Relaxed structures from a DFT study of the aqueous equilibrium [Ru(C4H5O6)(H2O)4]²⁺ ⇌ [Ru(C4H4O6)(H2O)4]⁺ + H⁺; ligand, in any protonation state: L-tartrate

They can include metastable forms and fragments. Learned potentials proposed many of the starting structures.

A dissolved species (4 C, 13 H, 10 O and 1 Ru atoms, charge +2, doublet), relaxed in B3LYP-D4 in a continuum of water:
28
pbc="F F F"
Ru 0.449 1.031 0.872
O -1.599 0.872 0.56
C -1.929 -0.282 0.242
O -3.161 -0.63 0.026
C -0.866 -1.351 0.08
O 0.373 -0.859 0.524
C -0.785 -1.778 -1.402
O -0.542 -0.651 -2.232
C 0.343 -2.807 -1.556
O 1.312 -2.474 -2.394
O 0.348 -3.86 -0.954
H -1.171 -2.233 0.67
H -1.724 -2.277 -1.688
O 2.534 1.044 1.141
O 0.121 0.723 2.889
O 0.734 1.431 -1.126
O 0.519 3.101 1.26
H -3.777 0.124 0.136
H -1.183 -0.612 -2.959
H 1.118 -1.59 -2.775
H 2.924 0.152 1.131
H 2.831 1.449 1.975
H -0.775 0.928 3.21
H 0.747 1.151 3.499
H 1.671 1.446 -1.391
H 0.284 0.752 -1.695
H 1.37 3.551 1.119
H -0.163 3.652 0.839

A dissolved species (4 C, 15 H, 11 O and 1 Ru atoms, charge +2, doublet), relaxed in B3LYP-D4 in a continuum of water:
31
pbc="F F F"
Ru -0.881 -0.093 -1.113
O -0.512 -2.689 1.234
C 0.5 -1.947 1.696
O 1.521 -2.429 2.134
C 0.196 -0.441 1.717
O -0.765 0.013 0.813
C 1.508 0.373 1.698
O 2.19 0.204 0.473
C 1.161 1.832 2.004
O 1.214 2.642 0.943
O 0.851 2.207 3.114
H -0.224 -0.296 2.731
H 2.125 0.026 2.539
O -1.214 -0.137 -3.185
O -1.903 -1.878 -0.985
O 0.13 1.704 -1.424
O 0.901 -1.162 -1.4
O -2.698 0.935 -0.834
H -0.288 -3.638 1.313
H 3.143 0.324 0.601
H 0.977 3.554 1.204
H -0.446 -0.256 -3.769
H -1.752 0.577 -3.568
H -2.856 -1.775 -0.809
H -1.533 -2.385 -0.227
H 0.478 2.092 -0.585
H 0.916 1.58 -1.985
H 1.598 -0.738 -0.834
H 1.229 -1.13 -2.314
H -2.733 1.795 -1.29
H -2.834 1.137 0.11

A dissolved species (4 C, 13 H, 10 O and 1 Ru atoms, charge +2, doublet), relaxed in B3LYP-D4 in a continuum of water:
28
pbc="F F F"
Ru -1.113 0.915 0.297
O -0.731 -0.522 1.752
C 0.437 -0.94 1.692
O 0.918 -1.816 2.52
C 1.364 -0.426 0.606
O 0.76 0.659 -0.054
C 1.68 -1.574 -0.381
O 0.466 -2.18 -0.77
C 2.437 -1.014 -1.588
O 3.609 -0.497 -1.238
O 2.017 -1.057 -2.724
H 2.311 -0.114 1.079
H 2.338 -2.299 0.125
O -0.701 2.38 1.697
O -3.166 1.189 0.694
O -1.607 -0.551 -1.056
O -1.317 2.414 -1.161
H 0.247 -2.106 3.172
H 0.632 -2.981 -1.292
H 4.072 -0.145 -2.023
H -1.16 3.229 1.571
H -0.816 2.129 2.631
H -3.707 1.603 -0.001
H -3.66 0.412 1.006
H -1.719 -0.221 -1.964
H -0.902 -1.259 -1.089
H -2.116 2.334 -1.712
H -0.57 2.439 -1.785

A dissolved species (4 C, 13 H, 10 O and 1 Ru atoms, charge +2, doublet), relaxed in B3LYP-D4 in a continuum of water:
28
pbc="F F F"
Ru -0.976 -0.881 -0.778
O -1.503 1.02 -0.881
C -0.579 1.926 -0.676
O -0.796 3.125 -0.734
C 0.825 1.409 -0.325
O 0.887 -0.007 -0.598
C 1.156 1.733 1.138
O 0.105 1.265 1.974
C 2.464 1.048 1.558
O 3.252 1.811 2.281
O 2.71 -0.114 1.265
H 1.557 1.917 -0.969
H 1.263 2.823 1.227
O -2.915 -1.625 -1.068
O -1.213 -0.89 1.235
O -0.369 -2.864 -0.659
O -0.694 -0.905 -2.804
H -2.128 -0.957 1.559
H -3.6 -0.933 -1.043
H -1.118 -1.625 -3.305
H -0.928 -3.535 -1.089
H 0.169 1.652 2.863
H 0.224 -0.826 -3.12
H 0.554 -3.06 -0.899
H 1.556 -0.417 0.013
H -0.766 -0.121 1.691
H -3.19 -2.289 -0.41
H 4.054 1.321 2.553

A dissolved species (4 C, 15 H, 11 O and 1 Ru atoms, charge +2, doublet), relaxed in B3LYP-D4 in a continuum of water:
31
pbc="F F F"
Ru 1.426 0.76 0.076
O -0.137 -0.172 0.899
C -1.264 0.398 1.196
O -1.396 1.576 1.545
C -2.485 -0.524 1.026
O -2.639 -1.411 2.11
C -2.381 -1.239 -0.344
O -2.125 -0.293 -1.372
C -1.279 -2.296 -0.375
O -0.502 -2.297 -1.457
O -1.12 -3.114 0.508
H -3.374 0.12 1
H -3.327 -1.773 -0.53
O 3.062 1.659 -0.83
O 0.241 1.171 -1.548
O 2.589 0.34 1.714
O 0.898 2.601 0.849
O 1.963 -1.105 -0.677
H 2.884 2.414 -1.419
H 1.498 2.948 1.531
H 3.328 0.95 1.889
H 2.646 -1.084 -1.371
H -0.624 0.686 -1.57
H -2.021 -2.157 1.994
H -2.95 -0.018 -1.803
H 2.948 -0.565 1.758
H 0.038 2.116 -1.67
H 3.695 1.08 -1.29
H 1.214 -1.627 -1.039
H 0.002 2.454 1.275
H -0.809 -1.601 -2.077

A dissolved species (4 C, 15 H, 11 O and 1 Ru atoms, charge +2, doublet), relaxed in B3LYP-D4 in a continuum of water:
31
pbc="F F F"
Ru 1.466 0.72 0.077
O -0.115 -0.173 0.899
C -1.216 0.433 1.232
O -1.3 1.603 1.612
C -2.471 -0.444 1.064
O -2.69 -1.272 2.184
C -2.373 -1.229 -0.266
O -2.073 -0.346 -1.339
C -1.307 -2.322 -0.226
O -0.519 -2.407 -1.297
O -1.186 -3.097 0.702
H -3.33 0.236 0.988
H -3.334 -1.74 -0.439
O 3.102 1.56 -0.869
O 0.284 1.109 -1.55
O 2.611 0.319 1.714
O 1.026 2.584 0.892
O 1.975 -1.18 -0.64
H 3.003 2.464 -1.217
H 0.104 2.482 1.262
H 3.231 1.01 2.009
H 2.574 -1.166 -1.407
H -0.564 0.593 -1.579
H -2.094 -2.044 2.122
H -2.879 -0.091 -1.814
H 3.084 -0.533 1.729
H 0.044 2.046 -1.658
H 3.54 1.032 -1.56
H 1.202 -1.722 -0.909
H 0.998 3.307 0.241
H -0.795 -1.732 -1.955

A dissolved species (4 C, 15 H, 11 O and 1 Ru atoms, charge +2, doublet), relaxed in B3LYP-D4 in a continuum of water:
31
pbc="F F F"
Ru -0.879 1.355 0.777
O -0.826 -0.616 0.769
C 0.223 -1.38 0.884
O 1.134 -1.235 1.69
C 0.263 -2.523 -0.136
O 1.12 -3.548 0.288
C 0.678 -2.007 -1.554
O -0.322 -1.149 -2.064
C 2.04 -1.311 -1.545
O 3.044 -2.159 -1.673
O 2.191 -0.106 -1.431
H -0.752 -2.928 -0.256
H 0.762 -2.906 -2.182
O -0.546 1.481 2.795
O -2.935 1.216 1.174
O -1.041 3.414 0.693
O 1.151 1.585 0.376
O -1.178 1.227 -1.239
H 1.795 -3.16 0.874
H -0.291 -1.161 -3.035
H 3.899 -1.687 -1.618
H 0.342 1.745 3.091
H -1.193 1.992 3.314
H -3.305 0.333 0.994
H -3.485 1.84 0.668
H -0.306 3.896 0.275
H -1.87 3.792 0.349
H 1.483 0.982 -0.34
H 1.721 1.416 1.146
H -0.8 0.363 -1.586
H -2.117 1.242 -1.497

A dissolved species (4 C, 13 H, 10 O and 1 Ru atoms, charge +2, doublet), relaxed in B3LYP-D4 in a continuum of water:
28
pbc="F F F"
Ru -0.963 0.054 0.992
O -1.086 -0.708 -0.925
C -0.293 -0.421 -1.83
O -0.425 -0.976 -2.997
C 0.839 0.581 -1.654
O 1.645 0.542 -2.801
C 1.646 0.356 -0.336
O 0.884 0.577 0.807
C 2.317 -1.025 -0.31
O 3.446 -1.053 -0.993
O 1.866 -2.002 0.269
H 0.349 1.562 -1.532
H 2.456 1.103 -0.37
O -0.86 0.738 2.979
O -2.957 -0.537 1.324
O -1.634 1.891 0.325
O -0.387 -1.808 1.631
H 0.296 -0.644 -3.583
H 1.77 1.439 -3.149
H 3.829 -1.953 -0.984
H -0.085 1.305 3.144
H -1.63 1.255 3.274
H -3.453 -0.087 2.029
H -3.543 -0.58 0.549
H -2.054 1.901 -0.554
H -2.227 2.371 0.929
H -0.225 -1.857 2.589
H 0.478 -2.025 1.177

A dissolved species (4 C, 15 H, 11 O and 1 Ru atoms, charge +2, doublet), relaxed in B3LYP-D4 in a continuum of water:
31
pbc="F F F"
Ru -0.087 1.331 0.591
O -1.046 -3.224 0.933
C -0.362 -2.259 1.192
O -0.308 -1.706 2.407
C 0.608 -1.608 0.195
O 0.961 -0.288 0.475
C 0.142 -1.85 -1.258
O -1.089 -1.209 -1.511
C 1.232 -1.338 -2.201
O 2.175 -2.236 -2.414
O 1.247 -0.22 -2.691
H 1.526 -2.217 0.315
H 0.054 -2.936 -1.401
O -1.971 0.434 0.368
O -1.053 3.165 0.878
O -0.148 1.056 2.672
O 1.788 2.258 0.865
O -0.024 1.734 -1.436
H -0.896 -2.191 3.02
H -1.564 -1.666 -2.221
H 2.886 -1.862 -2.973
H -2.677 1.067 0.154
H -1.912 -0.196 -0.395
H -1.895 3.325 0.418
H -0.522 3.976 0.791
H -0.212 0.087 2.829
H -0.947 1.441 3.075
H 2.079 2.769 0.089
H 2.481 1.585 1.001
H 0.453 1.015 -1.946
H -0.917 1.762 -1.822

A dissolved species (4 C, 13 H, 10 O and 1 Ru atoms, charge +2, doublet), relaxed in B3LYP-D4 in a continuum of water:
28
pbc="F F F"
Ru 0.124 1.378 0.415
O 1.699 0.113 0.902
C 1.794 -0.833 0.102
O 2.722 -1.737 0.184
C 0.792 -0.968 -1.026
O -0.019 0.178 -1.081
C -0.063 -2.236 -0.817
O -0.707 -2.199 0.448
C -1.103 -2.319 -1.944
O -2.368 -2.332 -1.556
O -0.789 -2.374 -3.114
H 1.353 -1.094 -1.969
H 0.581 -3.124 -0.902
O -1.441 2.607 -0.258
O 0.286 2.684 2.058
O 1.457 2.58 -0.609
O -1.164 0.215 1.523
H 3.317 -1.581 0.947
H -0.569 -3.029 0.93
H -2.404 -2.279 -0.577
H -1.969 2.192 -0.962
H -2.079 2.871 0.428
H -0.499 3.211 2.292
H 0.629 2.309 2.887
H 1.228 3.525 -0.66
H 2.387 2.527 -0.328
H -1.094 -0.744 1.266
H -2.1 0.463 1.423

A dissolved species (4 C, 13 H, 10 O and 1 Ru atoms, charge +2, doublet), relaxed in B3LYP-D4 in a continuum of water:
28
pbc="F F F"
Ru 0.945 -0.15 -1.021
O 0.906 1.144 0.594
C -0.131 1.535 1.144
O -0.049 2.355 2.148
C -1.523 1.116 0.678
O -2.507 1.612 1.543
C -1.617 -0.416 0.389
O -0.837 -0.812 -0.69
C -1.327 -1.242 1.65
O -2.266 -1.069 2.569
O -0.355 -1.957 1.813
H -1.658 1.605 -0.301
H -2.678 -0.592 0.142
O 0.238 1.351 -2.251
O 2.901 0.486 -1.463
O 1.021 -1.42 -2.694
O 1.723 -1.605 0.201
H -0.955 2.569 2.468
H -2.673 0.982 2.269
H -2.046 -1.551 3.392
H 0.268 2.256 -1.895
H 0.627 1.38 -3.143
H 3.419 0.854 -0.726
H 3.481 -0.143 -1.929
H 1.832 -1.955 -2.76
H 0.284 -2.057 -2.718
H 1.019 -1.852 0.866
H 1.956 -2.422 -0.273

A dissolved species with 12 outer waters (4 C, 37 H, 22 O and 1 Ru atoms, charge +2, doublet), relaxed in B3LYP-D4 in a continuum of water:
64
pbc="F F F"
Ru -0.631 0.399 0.539
O -0.363 -1.176 1.87
C 0.829 -1.555 1.923
O 1.235 -2.475 2.721
C 1.846 -0.905 0.999
O 1.296 0.236 0.393
C 2.282 -1.934 -0.077
O 1.141 -2.585 -0.582
C 3.015 -1.154 -1.171
O 4.16 -0.655 -0.774
O 2.544 -0.996 -2.29
H 2.735 -0.639 1.596
H 2.984 -2.653 0.376
O -0.417 1.676 2.132
O -2.7 0.488 0.721
O -0.913 -0.945 -1.004
O -0.647 2.043 -0.794
H 0.456 -2.884 3.32
H 1.408 -3.314 -1.203
H 4.571 -0.044 -1.488
H -0.712 2.611 1.957
H -0.766 1.35 3.003
H -3.199 1.312 0.459
H -3.062 0.149 1.584
H -0.965 -0.556 -1.92
H -0.19 -1.631 -0.999
H -1.456 2.131 -1.361
H 0.099 1.923 -1.448
O 3.447 2.952 -3.295
H 3.578 3.777 -2.8
H 3.559 3.199 -4.227
O -0.566 -3.424 4.165
H -1.449 -3.376 3.696
H -0.415 -4.362 4.359
O -4.082 2.558 -0.189
H -3.819 3.424 0.159
H -3.697 2.515 -1.092
O -1.311 0.579 4.423
H -1.442 1.147 5.199
H -0.692 -0.112 4.712
O 1.94 -4.552 -2.216
H 2.153 -4.215 -3.101
H 1.274 -5.242 -2.37
O -3.442 -0.503 3.084
H -4.3 -0.252 3.46
H -2.756 -0.112 3.677
O 5.235 0.97 -2.474
H 4.611 1.669 -2.785
H 5.542 0.526 -3.28
O -2.922 -3.2 2.917
H -2.825 -3.402 1.973
H -3.148 -2.239 2.952
O -2.722 2.214 -2.573
H -2.307 1.45 -3.042
H -2.62 2.973 -3.167
O -0.953 4.068 1.127
H -1.87 4.382 1.134
H -0.852 3.586 0.279
O 1.187 1.483 -2.672
H 1.65 0.646 -2.469
H 1.905 2.099 -2.942
O -1.104 0.202 -3.433
H -1.107 -0.35 -4.23
H -0.257 0.706 -3.441

A dissolved species with 12 outer waters (4 C, 37 H, 22 O and 1 Ru atoms, charge +2, doublet), relaxed in B3LYP-D4 in a continuum of water:
64
pbc="F F F"
Ru 0.554 -0.87 -0.712
O 0.588 0.096 1.109
C -0.399 0.465 1.774
O -0.184 1.113 2.865
C -1.809 0.144 1.28
O -2.818 0.498 2.183
C -1.921 -1.345 0.807
O -1.232 -1.604 -0.371
C -1.534 -2.302 1.943
O -2.302 -2.151 2.999
O -0.607 -3.099 1.887
H -1.948 0.756 0.376
H -3.001 -1.497 0.632
O -0.241 0.794 -1.579
O 2.462 -0.148 -1.117
O 0.608 -1.894 -2.566
O 1.411 -2.503 0.224
H -0.973 1.506 3.464
H -2.856 -0.15 2.91
H -2.013 -2.741 3.784
H -0.05 1.657 -1.096
H -0.084 0.951 -2.552
H 2.685 0.714 -0.649
H 2.625 -0.047 -2.084
H 1.172 -1.401 -3.219
H -0.308 -1.989 -2.932
H 0.746 -2.842 0.878
H 1.604 -3.25 -0.413
O 2.682 1.727 2.921
H 1.723 1.579 3.036
H 2.878 2.518 3.447
O 2.897 2.093 0.204
H 3.697 2.629 -0.015
H 2.897 1.968 1.186
O -2.066 -0.237 -4.923
H -2.16 -0.859 -4.163
H -2.898 0.259 -4.952
O -1.603 -3.566 5.049
H -1.104 -4.363 4.804
H -2.372 -3.895 5.542
O 0.379 2.977 -0.282
H 0.369 3.773 -0.835
H 1.336 2.781 -0.115
O -1.789 2.157 4.442
H -2.533 2.613 3.968
H -1.286 2.853 4.894
O -3.827 2.982 2.872
H -3.593 2.154 2.4
H -3.617 3.698 2.252
O 2.284 -0.24 -3.84
H 2.878 -0.409 -4.586
H 1.596 0.397 -4.151
O 0.06 1.233 -4.191
H -0.737 0.748 -4.543
H -0.038 2.159 -4.461
O 1.858 -4.231 -1.743
H 1.376 -3.577 -2.293
H 1.302 -5.026 -1.741
O -2.063 -2.059 -2.86
H -2.469 -2.929 -2.989
H -1.983 -1.926 -1.879
O 5.122 3.586 -0.409
H 4.907 4.428 -0.84
H 5.721 3.142 -1.029
